Relaxed structures: Fm-3m LiBr(100) on Pnnm FeAs2(010)

6 cells of LiBr(100) on 6 of FeAs2(010), with [03-1] along [001]; the film is strained by +3.6% and −2.2% in the plane and −0.3% along its normal. The learned potential PET-MAD placed the film on the substrate, for up to three pairs of terminations. DFT then relaxed up to 6 Å on each side of the interface, with the rest of the substrate held and the rest of the film rigid, and the same atoms of each slab alone.

The interface (96 As, 42 Br, 48 Fe and 42 Li atoms), relaxed in r2SCAN+rVV10:
228
Lattice="-8.5907 0 0 -2.8636 -10.4822 0 0 0 56" pbc="T T F"
As -8.588 -6.191 7.131
As -5.724 -6.191 7.131
As -2.861 -6.191 7.131
As -8.588 -0.95 7.131
As -5.724 -0.95 7.131
As -2.861 -0.95 7.131
Fe -10.023 -7.794 8.089
Fe -7.16 -7.794 8.089
Fe -4.296 -7.794 8.089
Fe -7.16 -2.553 8.089
Fe -4.296 -2.553 8.089
Fe -1.433 -2.553 8.089
As -8.586 -9.521 8.773
As -5.722 -9.521 8.773
As -2.859 -9.521 8.773
As -8.586 -4.279 8.773
As -5.722 -4.279 8.773
As -2.859 -4.279 8.773
As -10.021 -6.92 10.161
As -7.157 -6.92 10.161
As -4.294 -6.92 10.161
As -7.157 -1.678 10.161
As -4.294 -1.678 10.161
As -1.43 -1.678 10.161
Fe -11.451 -10.477 10.95
Fe -8.588 -10.477 10.95
Fe -5.724 -10.477 10.95
Fe -8.588 -5.236 10.95
Fe -5.724 -5.236 10.95
Fe -2.861 -5.236 10.95
As -10.021 -8.815 11.766
As -7.157 -8.815 11.766
As -4.293 -8.815 11.766
As -7.157 -3.574 11.766
As -4.293 -3.574 11.766
As -1.43 -3.574 11.766
As -8.591 -6.177 13.086
As -5.727 -6.177 13.086
As -2.864 -6.177 13.086
As -8.591 -0.936 13.086
As -5.727 -0.936 13.086
As -2.864 -0.936 13.086
Fe -10.023 -7.862 13.904
Fe -7.159 -7.862 13.904
Fe -4.295 -7.862 13.904
Fe -7.159 -2.621 13.904
Fe -4.295 -2.621 13.904
Fe -1.432 -2.621 13.904
As -8.591 -9.547 14.722
As -5.727 -9.547 14.722
As -2.864 -9.547 14.722
As -8.591 -4.306 14.722
As -5.727 -4.306 14.722
As -2.864 -4.306 14.722
As -10.023 -6.926 16.062
As -7.159 -6.926 16.062
As -4.295 -6.926 16.062
As -7.159 -1.685 16.062
As -4.295 -1.685 16.062
As -1.432 -1.685 16.062
Fe -8.591 -5.241 16.88
Fe -5.727 -5.241 16.88
Fe -2.864 -5.241 16.88
Fe -5.727 0 16.88
Fe -2.864 0 16.88
Fe 0 0 16.88
As -10.023 -8.797 17.698
As -7.159 -8.797 17.698
As -4.295 -8.797 17.698
As -7.159 -3.556 17.698
As -4.295 -3.556 17.698
As -1.432 -3.556 17.698
As -8.591 -6.177 19.038
As -5.727 -6.177 19.038
As -2.864 -6.177 19.038
As -8.591 -0.936 19.038
As -5.727 -0.936 19.038
As -2.864 -0.936 19.038
Fe -10.023 -7.862 19.857
Fe -7.159 -7.862 19.857
Fe -4.295 -7.862 19.857
Fe -7.159 -2.621 19.857
Fe -4.295 -2.621 19.857
Fe -1.432 -2.621 19.857
As -8.591 -9.547 20.674
As -5.727 -9.547 20.674
As -2.864 -9.547 20.674
As -8.591 -4.306 20.674
As -5.727 -4.306 20.674
As -2.864 -4.306 20.674
As -10.023 -6.926 22.015
As -7.159 -6.926 22.015
As -4.295 -6.926 22.015
As -7.159 -1.685 22.015
As -4.295 -1.685 22.015
As -1.432 -1.685 22.015
Fe -8.591 -5.241 22.832
Fe -5.727 -5.241 22.832
Fe -2.864 -5.241 22.832
Fe -5.727 0 22.832
Fe -2.864 0 22.832
Fe 0 0 22.832
As -10.023 -8.797 23.651
As -7.159 -8.797 23.651
As -4.295 -8.797 23.651
As -7.159 -3.556 23.651
As -4.295 -3.556 23.651
As -1.432 -3.556 23.651
As -8.591 -6.19 24.992
As -5.727 -6.177 24.998
As -2.861 -6.188 24.991
As -8.589 -0.956 24.986
As -5.726 -0.952 24.988
As -2.864 -0.953 24.986
Fe -10.023 -7.865 25.818
Fe -7.157 -7.859 25.811
Fe -4.293 -7.856 25.803
Fe -7.152 -2.633 25.807
Fe -4.298 -2.63 25.803
Fe -1.433 -2.63 25.807
As -8.588 -9.538 26.601
As -5.725 -9.537 26.592
As -2.864 -9.544 26.593
As -8.586 -4.306 26.608
As -5.724 -4.314 26.638
As -2.865 -4.303 26.608
As -10.022 -6.939 28.032
As -7.153 -6.946 28.02
As -4.289 -6.927 27.997
As -7.152 -1.712 27.985
As -4.295 -1.7 27.975
As -1.437 -1.707 27.993
Fe -2.865 -10.459 28.632
Fe -5.725 -10.43 28.642
Fe -8.591 -10.433 28.651
Fe -8.588 -5.186 28.675
Fe -2.858 -5.168 28.685
Fe -5.713 -5.211 28.753
As -4.282 -8.857 29.58
As -7.165 -8.823 29.639
As -7.152 -3.561 29.648
As -4.303 -3.509 29.648
As -10.037 -8.891 29.665
As -1.418 -3.59 29.665
Br -5.594 -5.935 31.401
Li -6.718 -8.101 32.352
Li -5.243 -2.68 32.37
Br -9.306 -6.853 32.605
Br -4.596 -0.181 32.649
Br -8.004 -1.806 32.719
Li -10.101 -9.631 32.779
Li -3.333 -6.372 32.795
Li -8.995 -4.238 32.811
Br -4.039 -8.942 32.956
Br -2.838 -3.59 32.953
Li -1.962 -1.004 32.995
Br -6.751 -7.883 35.336
Li -9.31 -7.051 35.335
Br -8.625 -4.46 35.433
Br -5.381 -2.759 35.423
Li -7.907 -1.818 35.397
Li -4.615 -0.105 35.38
Br -10.019 -9.682 35.453
Li -4.141 -8.822 35.502
Br -3.441 -6.205 35.453
Li -2.781 -3.581 35.517
Br -2.002 -0.975 35.549
Li -6.049 -5.339 35.629
Li -10.095 -9.697 38.166
Br -4.129 -8.824 38.166
Li -6.754 -7.95 38.166
Br -9.379 -7.077 38.166
Li -3.413 -6.203 38.166
Br -6.038 -5.33 38.166
Li -8.663 -4.456 38.166
Br -2.697 -3.583 38.166
Li -5.322 -2.709 38.166
Br -7.947 -1.835 38.166
Li -1.982 -0.962 38.166
Br -4.606 -0.088 38.166
Br -10.095 -9.697 40.879
Li -4.129 -8.824 40.879
Br -6.754 -7.95 40.879
Li -9.379 -7.077 40.879
Br -3.413 -6.203 40.879
Li -6.038 -5.33 40.879
Br -8.663 -4.456 40.879
Li -2.697 -3.583 40.879
Br -5.322 -2.709 40.879
Li -7.947 -1.835 40.879
Br -1.982 -0.962 40.879
Li -4.606 -0.088 40.879
Li -10.095 -9.697 43.591
Br -4.129 -8.824 43.591
Li -6.754 -7.95 43.591
Br -9.379 -7.077 43.591
Li -3.413 -6.203 43.591
Br -6.038 -5.33 43.591
Li -8.663 -4.456 43.591
Br -2.697 -3.583 43.591
Li -5.322 -2.709 43.591
Br -7.947 -1.835 43.591
Li -1.982 -0.962 43.591
Br -4.606 -0.088 43.591
Br -10.094 -9.7 46.261
Li -4.114 -8.819 46.342
Br -6.753 -7.953 46.261
Li -9.364 -7.072 46.342
Br -3.412 -6.206 46.261
Li -6.023 -5.325 46.342
Br -8.662 -4.459 46.261
Li -2.682 -3.578 46.342
Br -5.321 -2.712 46.261
Li -7.932 -1.831 46.342
Br -1.98 -0.965 46.261
Li -4.591 -0.084 46.342
Li -10.091 -9.695 48.816
Li -6.75 -7.947 48.816
Li -3.41 -6.2 48.816
Li -8.659 -4.454 48.816
Li -5.319 -2.706 48.816
Li -1.978 -0.959 48.816
Br -4.126 -8.825 49.045
Br -9.376 -7.078 49.045
Br -6.035 -5.331 49.045
Br -2.694 -3.584 49.045
Br -7.944 -1.837 49.045
Br -4.604 -0.09 49.045

The strained slab of Fm-3m LiBr(100) alone (42 Br and 42 Li atoms), relaxed in r2SCAN+rVV10:
84
Lattice="-8.5907 0 0 -2.8636 -10.4822 0 0 0 30.24" pbc="T T F"
Br -4.101 -8.835 6.954
Br -9.351 -7.088 6.954
Br -6.01 -5.341 6.954
Br -2.669 -3.594 6.954
Br -7.919 -1.847 6.954
Br -4.578 -0.1 6.954
Li -10.067 -9.707 7.184
Li -6.726 -7.96 7.184
Li -3.385 -6.213 7.184
Li -8.635 -4.465 7.184
Li -5.294 -2.718 7.184
Li -1.954 -0.971 7.184
Br -10.067 -9.707 9.738
Li -4.1 -8.832 9.657
Br -6.726 -7.96 9.738
Li -9.35 -7.085 9.657
Br -3.385 -6.213 9.738
Li -6.009 -5.338 9.657
Br -8.635 -4.466 9.738
Li -2.668 -3.591 9.657
Br -5.294 -2.719 9.738
Li -7.918 -1.844 9.657
Br -1.954 -0.972 9.738
Li -4.577 -0.097 9.657
Li -10.068 -9.706 12.407
Br -4.103 -8.832 12.407
Li -6.728 -7.959 12.407
Br -9.352 -7.085 12.407
Li -3.387 -6.212 12.407
Br -6.012 -5.338 12.407
Li -8.637 -4.465 12.407
Br -2.671 -3.591 12.407
Li -5.296 -2.717 12.407
Br -7.921 -1.844 12.407
Li -1.955 -0.971 12.407
Br -4.58 -0.097 12.407
Br -10.068 -9.706 15.12
Li -4.103 -8.832 15.12
Br -6.728 -7.959 15.12
Li -9.352 -7.085 15.12
Br -3.387 -6.212 15.12
Li -6.012 -5.338 15.12
Br -8.637 -4.465 15.12
Li -2.671 -3.591 15.12
Br -5.296 -2.717 15.12
Li -7.921 -1.844 15.12
Br -1.955 -0.971 15.12
Li -4.58 -0.097 15.12
Li -10.068 -9.706 17.832
Br -4.103 -8.832 17.832
Li -6.728 -7.959 17.832
Br -9.352 -7.085 17.832
Li -3.387 -6.212 17.832
Br -6.012 -5.338 17.832
Li -8.637 -4.465 17.832
Br -2.671 -3.591 17.832
Li -5.296 -2.717 17.832
Br -7.921 -1.844 17.832
Li -1.955 -0.971 17.832
Br -4.58 -0.097 17.832
Br -10.067 -9.708 20.502
Br -6.727 -7.961 20.502
Br -3.386 -6.214 20.502
Br -8.636 -4.467 20.502
Br -5.295 -2.72 20.502
Br -1.954 -0.973 20.502
Li -4.088 -8.827 20.582
Li -9.338 -7.08 20.582
Li -5.997 -5.333 20.582
Li -2.656 -3.586 20.582
Li -7.906 -1.839 20.582
Li -4.565 -0.092 20.582
Li -10.065 -9.703 23.056
Li -6.724 -7.956 23.056
Li -3.383 -6.209 23.056
Li -8.633 -4.462 23.056
Li -5.292 -2.715 23.056
Li -1.951 -0.968 23.056
Br -4.1 -8.834 23.286
Br -9.35 -7.087 23.286
Br -6.009 -5.34 23.286
Br -2.668 -3.593 23.286
Br -7.918 -1.846 23.286
Br -4.577 -0.099 23.286
